Relaxed surfaces of Y6Rh5Cu (Cmmm)

Miller indices refer to the conventional cell with roughly a = 4.9 Å, b = 14.6 Å, c = 6.9 Å. A slab's termination, or an adsorbate's site, needn't be the most stable one. Unless it was free, the lattice is the bulk crystal's, which may come from another functional.

A (100) slab (4 Cu, 20 Rh and 24 Y atoms), relaxed in RPBE:
48
Lattice="6.9498 0 0 0 14.7419 0 0 0 22.6658" pbc="T T F"
Y 1.702 0 7.569
Y 5.248 0 7.569
Y 1.705 4.76 7.632
Y 5.245 4.76 7.632
Y 1.705 9.982 7.632
Y 5.245 9.982 7.632
Cu 3.475 7.371 7.694
Rh 0 7.371 7.816
Rh 0 2.408 7.924
Rh 0 12.334 7.924
Rh 3.475 2.33 7.955
Rh 3.475 12.412 7.955
Rh 3.475 4.923 9.922
Rh 3.475 9.819 9.922
Cu 3.475 0 9.954
Rh 0 4.879 9.967
Y 1.705 7.371 10.001
Y 5.244 7.371 10.001
Rh 0 9.863 9.967
Rh 0 0 10.093
Y 1.725 2.426 10.183
Y 5.225 2.426 10.183
Y 1.725 12.316 10.183
Y 5.225 12.316 10.183
Y 1.725 4.945 12.482
Y 5.225 4.945 12.482
Y 1.725 9.797 12.482
Y 5.225 9.797 12.482
Rh 0 7.371 12.573
Y 1.705 0 12.665
Y 5.244 0 12.665
Rh 3.475 2.448 12.744
Rh 0 2.492 12.699
Cu 3.475 7.371 12.712
Rh 0 12.25 12.699
Rh 3.475 12.294 12.744
Rh 0 4.963 14.742
Rh 3.475 5.041 14.71
Rh 3.475 9.701 14.71
Rh 0 9.779 14.742
Rh 0 0 14.849
Cu 3.475 0 14.972
Y 1.705 2.611 15.034
Y 5.245 2.611 15.034
Y 1.705 12.131 15.034
Y 5.245 12.131 15.034
Y 1.702 7.371 15.096
Y 5.248 7.371 15.096

A (100) slab with O added as an adsorbate (4 Cu, 1 O, 20 Rh and 24 Y atoms), relaxed in RPBE with the first 24 atoms held:
49
Lattice="6.9498 0 0 0 14.7419 0 0 0 22.6658" pbc="T T F"
Y 1.702 0 6.319
Y 5.248 0 6.319
Y 1.705 4.76 6.382
Y 5.245 4.76 6.382
Cu 3.475 7.371 6.444
Y 1.705 9.982 6.382
Y 5.245 9.982 6.382
Rh 0 7.371 6.566
Rh 3.475 2.33 6.705
Rh 0 2.408 6.674
Rh 0 12.334 6.674
Rh 3.475 12.412 6.705
Cu 3.475 0 8.704
Rh 0 4.879 8.717
Rh 3.475 4.923 8.672
Rh 3.475 9.819 8.672
Rh 0 9.863 8.717
Rh 0 0 8.843
Y 1.705 7.371 8.751
Y 5.244 7.371 8.751
Y 1.725 2.426 8.933
Y 5.225 2.426 8.933
Y 1.725 12.316 8.933
Y 5.225 12.316 8.933
Y 1.73 4.951 11.225
Y 5.22 4.951 11.225
Rh 0 7.371 11.31
Y 1.724 9.819 11.262
Y 5.226 9.819 11.262
Rh 0 2.495 11.423
Rh 0 12.27 11.408
Rh 3.475 12.311 11.429
Y 1.699 14.727 11.431
Y 5.251 14.727 11.431
Rh 3.475 2.443 11.473
Cu 3.475 7.438 11.531
Rh 0 4.941 13.48
Rh 3.475 5.019 13.461
Rh 3.475 9.54 13.495
Rh 0 9.762 13.46
Rh 0 0.151 13.631
Cu 3.475 0.102 13.705
Y 1.701 2.614 13.783
Y 5.248 2.614 13.783
Y 1.709 7.349 13.844
Y 5.241 7.349 13.844
Y 1.762 12.148 13.938
Y 5.188 12.148 13.938
O 3.475 11.317 14.834

A (100) slab with O added as an adsorbate (4 Cu, 1 O, 20 Rh and 24 Y atoms), relaxed in RPBE with the first 24 atoms held:
49
Lattice="6.9498 0 0 0 14.7419 0 0 0 22.6658" pbc="T T F"
Y 1.702 0 6.319
Y 5.248 0 6.319
Y 1.705 4.76 6.382
Y 5.245 4.76 6.382
Cu 3.475 7.371 6.444
Y 1.705 9.982 6.382
Y 5.245 9.982 6.382
Rh 0 7.371 6.566
Rh 3.475 2.33 6.705
Rh 0 2.408 6.674
Rh 0 12.334 6.674
Rh 3.475 12.412 6.705
Cu 3.475 0 8.704
Rh 0 4.879 8.717
Rh 3.475 4.923 8.672
Rh 3.475 9.819 8.672
Rh 0 9.863 8.717
Rh 0 0 8.843
Y 1.705 7.371 8.751
Y 5.244 7.371 8.751
Y 1.725 2.426 8.933
Y 5.225 2.426 8.933
Y 1.725 12.316 8.933
Y 5.225 12.316 8.933
Y 1.73 4.935 11.226
Y 5.22 4.935 11.226
Rh 0 7.366 11.307
Y 1.712 9.826 11.263
Y 5.238 9.826 11.263
Rh 0 2.481 11.442
Rh 0 12.265 11.425
Rh 3.475 12.281 11.423
Y 1.71 14.727 11.425
Y 5.239 14.727 11.425
Rh 3.475 2.418 11.503
Cu 3.475 7.392 11.454
Rh 3.475 9.576 13.418
Rh 0 4.951 13.485
Rh 3.475 5.013 13.466
Rh 0 9.699 13.526
Rh 0 0.076 13.584
Y 1.705 2.619 13.792
Y 5.245 2.619 13.792
Y 1.698 7.346 13.842
Y 5.251 7.346 13.842
Cu 3.475 0.05 13.871
Y 1.784 12.192 13.953
Y 5.166 12.192 13.953
O 3.475 13.012 14.92

A (100) slab with CO added as an adsorbate (1 C, 4 Cu, 1 O, 20 Rh and 24 Y atoms), relaxed in RPBE with the first 24 atoms held:
50
Lattice="6.9498 0 0 0 14.7419 0 0 0 22.6658" pbc="T T F"
Y 1.702 0 6.319
Y 5.248 0 6.319
Y 1.705 4.76 6.382
Y 5.245 4.76 6.382
Cu 3.475 7.371 6.444
Y 1.705 9.982 6.382
Y 5.245 9.982 6.382
Rh 0 7.371 6.566
Rh 3.475 2.33 6.705
Rh 0 2.408 6.674
Rh 0 12.334 6.674
Rh 3.475 12.412 6.705
Cu 3.475 0 8.704
Rh 0 4.879 8.717
Rh 3.475 4.923 8.672
Rh 3.475 9.819 8.672
Rh 0 9.863 8.717
Rh 0 0 8.843
Y 1.705 7.371 8.751
Y 5.244 7.371 8.751
Y 1.725 2.426 8.933
Y 5.225 2.426 8.933
Y 1.725 12.316 8.933
Y 5.225 12.316 8.933
Y 1.726 4.949 11.213
Y 5.224 4.949 11.213
Y 1.727 9.816 11.213
Y 5.224 9.816 11.213
Rh 0 7.376 11.309
Cu 3.475 7.381 11.448
Y 1.737 14.735 11.398
Y 5.213 14.735 11.397
Rh 0 2.424 11.507
Rh 3.475 2.458 11.488
Rh 0 12.304 11.518
Rh 3.475 12.308 11.529
Rh 3.475 5.082 13.445
Rh 0.001 9.758 13.443
Rh 0 5.008 13.47
Rh 3.475 9.702 13.455
Cu 3.475 0.023 13.693
Rh 0.001 0.335 13.706
Y 1.726 2.705 13.827
Y 5.225 2.705 13.827
Y 1.703 7.378 13.834
Y 5.247 7.378 13.834
Y 1.712 12.052 13.863
Y 5.239 12.053 13.863
C 0.002 13.943 15.138
O 0.003 12.881 15.762

A (100) slab with CO added as an adsorbate (1 C, 4 Cu, 1 O, 20 Rh and 24 Y atoms), relaxed in RPBE with the first 24 atoms held:
50
Lattice="6.9498 0 0 0 14.7419 0 0 0 22.6658" pbc="T T F"
Y 1.702 0 6.319
Y 5.248 0 6.319
Y 1.705 4.76 6.382
Y 5.245 4.76 6.382
Cu 3.475 7.371 6.444
Y 1.705 9.982 6.382
Y 5.245 9.982 6.382
Rh 0 7.371 6.566
Rh 3.475 2.33 6.705
Rh 0 2.408 6.674
Rh 0 12.334 6.674
Rh 3.475 12.412 6.705
Cu 3.475 0 8.704
Rh 0 4.879 8.717
Rh 3.475 4.923 8.672
Rh 3.475 9.819 8.672
Rh 0 9.863 8.717
Rh 0 0 8.843
Y 1.705 7.371 8.751
Y 5.244 7.371 8.751
Y 1.725 2.426 8.933
Y 5.225 2.426 8.933
Y 1.725 12.316 8.933
Y 5.225 12.316 8.933
Y 1.723 4.941 11.23
Y 5.227 4.941 11.23
Y 1.748 9.794 11.21
Y 5.203 9.794 11.209
Rh 0 2.487 11.448
Rh 0 7.436 11.388
Y 1.702 14.74 11.402
Y 5.248 14.74 11.402
Rh 3.475 2.441 11.498
Cu 3.475 7.36 11.474
Rh 0 12.161 11.515
Rh 3.475 12.301 11.491
Rh 3.476 9.695 13.412
Rh 0 4.959 13.487
Rh 3.475 5.02 13.458
Rh 0 0 13.585
Cu 3.475 0.018 13.698
Rh 0 9.785 13.747
Y 1.702 2.597 13.784
Y 5.248 2.597 13.784
Y 1.724 12.177 13.786
Y 5.227 12.177 13.786
Y 1.717 7.34 13.853
Y 5.233 7.34 13.853
C -0.001 9.767 15.598
O 6.947 9.77 16.779

A (132) slab (4 Cu, 20 Rh and 24 Y atoms), relaxed in RPBE:
48
Lattice="10.424 0 0 -3.4772 9.8232 0 0 0 22.6997" pbc="T T F"
Y 4.673 5.295 7.547
Y 3.36 8.574 7.549
Y 1.273 0.426 7.653
Y 5.672 2.034 7.658
Y 0.095 3.751 7.654
Y -1.198 6.95 7.672
Cu 8.68 1.251 7.782
Rh 2.885 2.866 7.916
Rh 7.57 4.448 7.881
Rh 6.231 7.77 7.927
Rh 0.55 9.399 7.913
Rh 1.816 6.169 7.956
Rh 6.405 0.408 9.948
Cu 4.039 6.962 9.889
Rh 0.554 2.031 9.993
Rh 5.216 3.694 9.998
Rh -0.585 5.331 10.034
Rh -1.748 8.589 10.037
Y 8.109 2.889 10.112
Y 2.328 4.498 10.146
Y 6.951 6.125 10.124
Y 5.809 9.414 10.114
Y 3.474 1.215 10.172
Y 1.118 7.781 10.165
Y 5.828 2.042 12.534
Y 3.473 8.608 12.527
Y 1.138 0.41 12.586
Y -0.005 3.698 12.575
Y 4.619 5.326 12.554
Y -1.162 6.934 12.588
Rh 8.694 1.234 12.663
Rh 7.532 4.493 12.666
Rh 1.731 6.129 12.701
Rh 6.393 7.792 12.707
Cu 2.908 2.861 12.81
Rh 0.542 9.415 12.751
Rh 5.13 3.654 14.744
Rh 6.397 0.424 14.787
Rh 0.716 2.053 14.772
Rh -0.624 5.375 14.818
Rh 4.062 6.957 14.784
Cu -1.733 8.572 14.918
Y 8.145 2.874 15.027
Y 6.852 6.072 15.046
Y 1.275 7.79 15.041
Y 5.674 9.397 15.047
Y 3.586 1.25 15.151
Y 2.274 4.528 15.152

A (132) slab with O added as an adsorbate (4 Cu, 1 O, 20 Rh and 24 Y atoms), relaxed in RPBE with the first 24 atoms held:
49
Lattice="-3.4772 9.8232 0 -10.424 0 0 0 0 22.6997" pbc="T T F"
Y -5.751 5.295 6.297
Y -7.063 8.574 6.299
Y -9.151 0.426 6.403
Y -4.752 2.034 6.408
Y -10.329 3.751 6.404
Y -11.622 6.95 6.422
Cu -1.744 1.251 6.532
Rh -2.854 4.448 6.631
Rh -7.539 2.866 6.666
Rh -8.608 6.169 6.706
Rh -4.193 7.77 6.677
Rh -9.874 9.399 6.663
Cu -6.385 6.962 8.639
Rh -4.019 0.408 8.698
Rh -9.87 2.031 8.743
Rh -5.208 3.694 8.748
Rh -11.009 5.331 8.784
Rh -12.172 8.589 8.787
Y -6.95 1.215 8.922
Y -2.315 2.889 8.862
Y -8.096 4.498 8.896
Y -3.473 6.125 8.874
Y -9.306 7.781 8.915
Y -4.615 9.414 8.864
Y -9.303 0.403 11.346
Y -4.601 2.032 11.283
Y -10.451 3.703 11.346
Y -5.812 5.337 11.296
Y -11.58 6.937 11.309
Y -6.948 8.608 11.273
Rh -1.723 1.233 11.398
Rh -2.895 4.498 11.382
Rh -8.692 6.137 11.423
Rh -4.033 7.79 11.428
Cu -7.465 2.877 11.471
Rh -9.895 9.411 11.496
Rh -5.22 3.687 13.444
Rh -4.02 0.419 13.534
Rh -10.061 1.945 13.533
Rh -6.353 6.959 13.533
Rh -11.081 5.428 13.554
Cu -12.121 8.502 13.648
Y -2.345 2.87 13.79
Y -3.577 6.085 13.769
Y -9.134 7.787 13.774
Y -4.774 9.393 13.812
Y -6.878 1.302 14.003
Y -8.143 4.473 14.002
O -8.438 2.518 14.789

A (132) slab with O added as an adsorbate (4 Cu, 1 O, 20 Rh and 24 Y atoms), relaxed in RPBE with the first 24 atoms held:
49
Lattice="-3.4772 9.8232 0 -10.424 0 0 0 0 22.6997" pbc="T T F"
Y -5.751 5.295 6.297
Y -7.063 8.574 6.299
Y -9.151 0.426 6.403
Y -4.752 2.034 6.408
Y -10.329 3.751 6.404
Y -11.622 6.95 6.422
Cu -1.744 1.251 6.532
Rh -2.854 4.448 6.631
Rh -7.539 2.866 6.666
Rh -8.608 6.169 6.706
Rh -4.193 7.77 6.677
Rh -9.874 9.399 6.663
Cu -6.385 6.962 8.639
Rh -4.019 0.408 8.698
Rh -9.87 2.031 8.743
Rh -5.208 3.694 8.748
Rh -11.009 5.331 8.784
Rh -12.172 8.589 8.787
Y -6.95 1.215 8.922
Y -2.315 2.889 8.862
Y -8.096 4.498 8.896
Y -3.473 6.125 8.874
Y -9.306 7.781 8.915
Y -4.615 9.414 8.864
Y -9.286 0.398 11.34
Y -4.609 2.048 11.289
Y -10.419 3.702 11.297
Y -5.795 5.331 11.304
Y -6.965 8.596 11.301
Rh -1.719 1.236 11.38
Rh -2.882 4.502 11.394
Rh -8.685 6.128 11.437
Y -11.575 6.949 11.355
Rh -9.873 9.429 11.415
Rh -4.016 7.8 11.472
Cu -7.524 2.83 11.579
Rh -3.932 0.501 13.483
Rh -9.743 2.09 13.487
Rh -5.236 3.686 13.508
Rh -11.042 5.345 13.539
Rh -6.335 6.965 13.545
Y -2.274 2.886 13.75
Y -3.597 6.061 13.804
Cu -12.216 8.546 13.814
Y -4.754 9.4 13.801
Y -8.136 4.572 13.874
Y -6.892 1.188 14.039
Y -9.226 7.876 13.962
O -10.608 9.131 14.96

A (132) slab (4 Cu, 20 Rh and 24 Y atoms), relaxed in RPBE with the first 24 atoms held:
48
Lattice="-3.4772 9.8232 0 -10.424 0 0 0 0 22.6997" pbc="T T F"
Y -5.751 5.295 6.297
Y -7.063 8.574 6.299
Y -9.151 0.426 6.403
Y -4.752 2.034 6.408
Y -10.329 3.751 6.404
Y -11.622 6.95 6.422
Cu -1.744 1.251 6.532
Rh -2.854 4.448 6.631
Rh -7.539 2.866 6.666
Rh -8.608 6.169 6.706
Rh -4.193 7.77 6.677
Rh -9.874 9.399 6.663
Cu -6.385 6.962 8.639
Rh -4.019 0.408 8.698
Rh -9.87 2.031 8.743
Rh -5.208 3.694 8.748
Rh -11.009 5.331 8.784
Rh -12.172 8.589 8.787
Y -6.95 1.215 8.922
Y -2.315 2.889 8.862
Y -8.096 4.498 8.896
Y -3.473 6.125 8.874
Y -9.306 7.781 8.915
Y -4.615 9.414 8.864
Y -9.289 0.408 11.336
Y -4.597 2.044 11.281
Y -10.428 3.698 11.326
Y -5.808 5.326 11.3
Y -11.585 6.935 11.337
Y -6.949 8.609 11.273
Rh -1.729 1.234 11.408
Rh -2.891 4.493 11.414
Rh -8.693 6.129 11.446
Rh -4.033 7.792 11.453
Rh -9.884 9.416 11.502
Cu -7.518 2.856 11.563
Rh -4.023 0.427 13.529
Rh -9.702 2.053 13.522
Rh -5.3 3.655 13.485
Rh -6.359 6.959 13.524
Rh -11.047 5.379 13.568
Cu -12.15 8.57 13.672
Y -2.283 2.872 13.771
Y -3.576 6.071 13.787
Y -9.138 7.793 13.787
Y -4.755 9.396 13.795
Y -6.828 1.252 13.901
Y -8.143 4.53 13.901

A (132) slab with CO added as an adsorbate (1 C, 4 Cu, 1 O, 20 Rh and 24 Y atoms), relaxed in RPBE with the first 24 atoms held:
50
Lattice="-3.4772 9.8232 0 -10.424 0 0 0 0 22.6997" pbc="T T F"
Y -5.751 5.295 6.297
Y -7.063 8.574 6.299
Y -9.151 0.426 6.403
Y -4.752 2.034 6.408
Y -10.329 3.751 6.404
Y -11.622 6.95 6.422
Cu -1.744 1.251 6.532
Rh -2.854 4.448 6.631
Rh -7.539 2.866 6.666
Rh -8.608 6.169 6.706
Rh -4.193 7.77 6.677
Rh -9.874 9.399 6.663
Cu -6.385 6.962 8.639
Rh -4.019 0.408 8.698
Rh -9.87 2.031 8.743
Rh -5.208 3.694 8.748
Rh -11.009 5.331 8.784
Rh -12.172 8.589 8.787
Y -6.95 1.215 8.922
Y -2.315 2.889 8.862
Y -8.096 4.498 8.896
Y -3.473 6.125 8.874
Y -9.306 7.781 8.915
Y -4.615 9.414 8.864
Y -9.293 0.416 11.319
Y -4.595 2.042 11.27
Y -10.414 3.654 11.289
Y -5.803 5.329 11.295
Y -11.596 6.97 11.301
Y -6.962 8.595 11.27
Rh -1.741 1.225 11.41
Rh -2.817 4.521 11.474
Rh -8.776 6.099 11.508
Rh -4.029 7.788 11.465
Rh -9.893 9.412 11.513
Cu -7.5 2.851 11.558
Rh -4.036 0.414 13.519
Rh -9.727 2.036 13.513
Rh -5.283 3.666 13.471
Rh -6.387 6.944 13.516
Cu -12.186 8.659 13.631
Y -2.316 2.839 13.791
Rh -11.054 5.332 13.784
Y -3.582 6.083 13.81
Y -9.158 7.795 13.812
Y -4.767 9.39 13.795
Y -6.824 1.256 13.903
Y -8.118 4.514 13.903
C -11.093 5.442 15.633
O -11.11 5.504 16.811

A (010) slab (2 Cu, 10 Rh and 12 Y atoms), relaxed in RPBE with the first 12 atoms held:
24
Lattice="4.9105 0 0 0 6.9498 0 0 0 27.6035" pbc="T T F"
Y 2.455 1.73 6.393
Y 2.455 5.22 6.393
Rh 0 0 6.63
Rh 0 3.475 6.62
Rh 2.455 0 8.81
Y 0 1.73 8.845
Rh 2.455 3.475 8.823
Y 0 5.22 8.845
Rh 0 0 11.332
Y 2.455 1.716 11.332
Cu 0 3.475 11.332
Y 2.455 5.233 11.332
Rh 2.455 3.475 13.733
Rh 2.455 0 13.754
Y 0 1.73 13.809
Y 0 5.22 13.809
Y 2.455 1.719 16.207
Y 2.455 5.231 16.207
Rh 0 0 16.283
Rh 0 3.475 16.411
Rh 2.455 0 18.44
Cu 2.455 3.475 18.531
Y 0 1.671 18.695
Y 0 5.278 18.695

A (010) slab with O added as an adsorbate (4 Cu, 1 O, 20 Rh and 24 Y atoms), relaxed in RPBE with the first 24 atoms held:
49
Lattice="4.9105 6.9498 0 -4.9105 6.9498 0 0 0 27.6035" pbc="T T F"
Y -2.455 5.22 6.393
Y 2.455 5.22 6.393
Y -2.455 8.68 6.393
Y 2.455 8.68 6.393
Rh 0 0 6.63
Rh 0 3.475 6.62
Rh 0 6.95 6.63
Rh 0 10.425 6.62
Y 0 1.73 8.845
Rh -2.455 3.475 8.823
Rh 2.455 3.475 8.823
Y 0 5.22 8.845
Rh -2.455 6.95 8.81
Rh 2.455 6.95 8.81
Y 0 8.679 8.845
Y 0 12.17 8.845
Rh 0 0 11.332
Cu 0 3.475 11.332
Y -2.455 5.233 11.332
Y 2.455 5.233 11.332
Rh 0 6.95 11.332
Y -2.455 8.666 11.332
Y 2.455 8.666 11.332
Cu 0 10.425 11.332
Rh -2.442 3.481 13.731
Rh -2.442 10.419 13.731
Y 0.019 1.732 13.802
Y 0.008 5.217 13.809
Rh -2.445 6.95 13.761
Rh 2.452 6.95 13.765
Y 0.008 8.683 13.809
Y 0.019 12.168 13.802
Y -2.439 5.226 16.216
Y 2.502 5.22 16.194
Rh -4.891 6.95 16.229
Y -2.439 8.673 16.216
Y 2.502 8.68 16.194
Rh 0.039 3.495 16.338
Rh 0.026 6.95 16.269
Rh 0.039 10.405 16.338
Rh -2.135 6.95 18.442
Rh 2.429 6.95 18.381
Cu -2.404 3.444 18.521
Cu -2.404 10.455 18.521
Y 0.074 5.256 18.682
Y 0.074 8.643 18.682
Y 0.053 1.633 18.804
Y 0.053 12.267 18.804
O -3.876 6.95 19.721

A (010) slab with O added as an adsorbate (4 Cu, 1 O, 20 Rh and 24 Y atoms), relaxed in RPBE with the first 24 atoms held:
49
Lattice="4.9105 6.9498 0 -4.9105 6.9498 0 0 0 27.6035" pbc="T T F"
Y -2.455 5.22 6.393
Y 2.455 5.22 6.393
Y -2.455 8.68 6.393
Y 2.455 8.68 6.393
Rh 0 0 6.63
Rh 0 3.475 6.62
Rh 0 6.95 6.63
Rh 0 10.425 6.62
Y 0 1.73 8.845
Rh -2.455 3.475 8.823
Rh 2.455 3.475 8.823
Y 0 5.22 8.845
Rh -2.455 6.95 8.81
Rh 2.455 6.95 8.81
Y 0 8.679 8.845
Y 0 12.17 8.845
Rh 0 0 11.332
Cu 0 3.475 11.332
Y -2.455 5.233 11.332
Y 2.455 5.233 11.332
Rh 0 6.95 11.332
Y -2.455 8.666 11.332
Y 2.455 8.666 11.332
Cu 0 10.425 11.332
Rh 2.445 3.475 13.736
Rh 2.449 10.425 13.726
Y -0.004 1.726 13.794
Y -0.004 5.224 13.794
Rh 2.452 6.946 13.759
Rh -2.459 6.954 13.759
Y -0.006 8.685 13.826
Y -0.006 12.165 13.826
Y -2.432 5.235 16.214
Y 2.415 5.221 16.228
Y -2.495 8.678 16.228
Y 2.478 8.665 16.214
Rh -0.02 3.475 16.274
Rh -0.012 6.975 16.252
Rh -0.012 13.874 16.252
Rh -0.027 10.425 16.411
Rh -2.482 6.936 18.44
Rh 2.429 6.963 18.44
Cu 2.337 10.425 18.496
Y -0.013 8.585 18.667
Cu -2.396 10.425 18.705
Y -0.013 12.265 18.667
Y 0.027 1.773 18.857
Y 0.027 5.176 18.857
O 0.75 3.475 19.85

A (010) slab with O added as an adsorbate (4 Cu, 1 O, 20 Rh and 24 Y atoms), relaxed in RPBE with the first 24 atoms held:
49
Lattice="4.9105 6.9498 0 -4.9105 6.9498 0 0 0 27.6035" pbc="T T F"
Y 0 1.671 6.402
Y 0 5.278 6.402
Y 0 8.621 6.402
Y 0 12.228 6.402
Cu -2.455 3.475 6.556
Cu 2.455 3.475 6.556
Rh -2.455 6.95 6.648
Rh 2.455 6.95 6.648
Rh 0 3.475 8.688
Rh 0 10.425 8.688
Rh 0 0 8.811
Rh 0 6.95 8.811
Y -2.455 5.231 8.883
Y 2.455 5.231 8.883
Y -2.455 8.669 8.883
Y 2.455 8.669 8.883
Y 0 1.731 11.296
Rh -2.455 3.475 11.332
Rh 2.455 3.475 11.332
Y 0 5.219 11.296
Rh -2.455 6.95 11.301
Rh 2.455 6.95 11.301
Y 0 8.681 11.296
Y 0 12.168 11.296
Cu 0.005 3.471 13.715
Rh -4.901 6.95 13.708
Rh -0.004 6.95 13.713
Cu 0.005 10.429 13.715
Y -2.45 5.236 13.784
Y 2.468 5.237 13.77
Y -2.45 8.664 13.784
Y 2.468 8.663 13.77
Rh -2.428 3.486 16.239
Y 0.05 5.213 16.233
Rh 2.476 6.95 16.234
Y 0.05 8.687 16.233
Rh -2.428 10.413 16.239
Y 0.006 1.732 16.251
Rh -2.442 6.95 16.271
Y 0.006 12.168 16.251
Rh 0.017 3.498 18.44
Rh -0.066 6.95 18.402
Rh 0.017 10.401 18.44
Rh -4.64 6.95 18.458
Y -2.403 5.2 18.683
Y -2.403 8.699 18.683
Y 2.513 5.276 18.839
Y 2.513 8.624 18.839
O 3.429 6.95 19.75

A (010) slab with CO added as an adsorbate (1 C, 4 Cu, 1 O, 20 Rh and 24 Y atoms), relaxed in RPBE with the first 24 atoms held:
50
Lattice="4.9105 6.9498 0 -4.9105 6.9498 0 0 0 27.6035" pbc="T T F"
Y 0 1.671 6.402
Y 0 5.278 6.402
Y 0 8.621 6.402
Y 0 12.228 6.402
Cu -2.455 3.475 6.556
Cu 2.455 3.475 6.556
Rh -2.455 6.95 6.648
Rh 2.455 6.95 6.648
Rh 0 3.475 8.688
Rh 0 10.425 8.688
Rh 0 0 8.811
Rh 0 6.95 8.811
Y -2.455 5.231 8.883
Y 2.455 5.231 8.883
Y -2.455 8.669 8.883
Y 2.455 8.669 8.883
Y 0 1.731 11.296
Rh -2.455 3.475 11.332
Rh 2.455 3.475 11.332
Y 0 5.219 11.296
Rh -2.455 6.95 11.301
Rh 2.455 6.95 11.301
Y 0 8.681 11.296
Y 0 12.168 11.296
Rh 0 0 13.717
Cu 0 3.489 13.701
Rh 0 6.95 13.726
Cu 0 10.411 13.701
Y -2.46 5.237 13.772
Y 2.46 5.236 13.771
Y -2.46 8.663 13.772
Y 2.46 8.663 13.771
Y -0.001 1.775 16.203
Y 0 5.233 16.227
Y 0 8.667 16.227
Y -0.001 12.125 16.203
Rh -2.455 3.475 16.281
Rh 2.455 3.475 16.281
Rh -2.53 6.95 16.336
Rh 2.531 6.95 16.338
Rh -0.002 3.485 18.436
Rh -0.002 6.95 18.441
Rh -0.002 10.415 18.437
Y -2.435 5.205 18.704
Y 2.433 5.205 18.706
Rh 4.907 6.95 18.657
Y -2.435 8.695 18.704
Y 2.433 8.695 18.706
C -4.906 6.95 20.513
O -4.896 6.952 21.691

A (010) slab with CO added as an adsorbate (1 C, 4 Cu, 1 O, 20 Rh and 24 Y atoms), relaxed in RPBE with the first 24 atoms held:
50
Lattice="4.9105 6.9498 0 -4.9105 6.9498 0 0 0 27.6035" pbc="T T F"
Y -2.455 5.22 6.393
Y 2.455 5.22 6.393
Y -2.455 8.68 6.393
Y 2.455 8.68 6.393
Rh 0 0 6.63
Rh 0 3.475 6.62
Rh 0 6.95 6.63
Rh 0 10.425 6.62
Y 0 1.73 8.845
Rh -2.455 3.475 8.823
Rh 2.455 3.475 8.823
Y 0 5.22 8.845
Rh -2.455 6.95 8.81
Rh 2.455 6.95 8.81
Y 0 8.679 8.845
Y 0 12.17 8.845
Rh 0 0 11.332
Cu 0 3.475 11.332
Y -2.455 5.233 11.332
Y 2.455 5.233 11.332
Rh 0 6.95 11.332
Y -2.455 8.666 11.332
Y 2.455 8.666 11.332
Cu 0 10.425 11.332
Rh -2.455 3.484 13.732
Rh -2.455 10.416 13.732
Y 0 1.731 13.8
Y 0 5.219 13.8
Rh -2.455 6.95 13.777
Rh 2.456 6.95 13.762
Y 0 8.681 13.8
Y 0 12.169 13.8
Y -2.455 5.243 16.203
Y 2.456 5.185 16.165
Y -2.455 8.658 16.202
Y 2.456 8.716 16.164
Rh 0.088 6.951 16.344
Rh 4.825 6.951 16.343
Rh 0.001 3.476 16.416
Rh 0 10.426 16.416
Rh -2.455 6.951 18.432
Cu -2.454 3.482 18.494
Cu -2.454 10.418 18.494
Rh 2.454 6.952 18.63
Y 0.026 1.694 18.697
Y -0.024 5.257 18.698
Y -0.024 8.644 18.697
Y 0.025 12.207 18.697
C 2.46 6.954 20.486
O 2.467 6.956 21.666
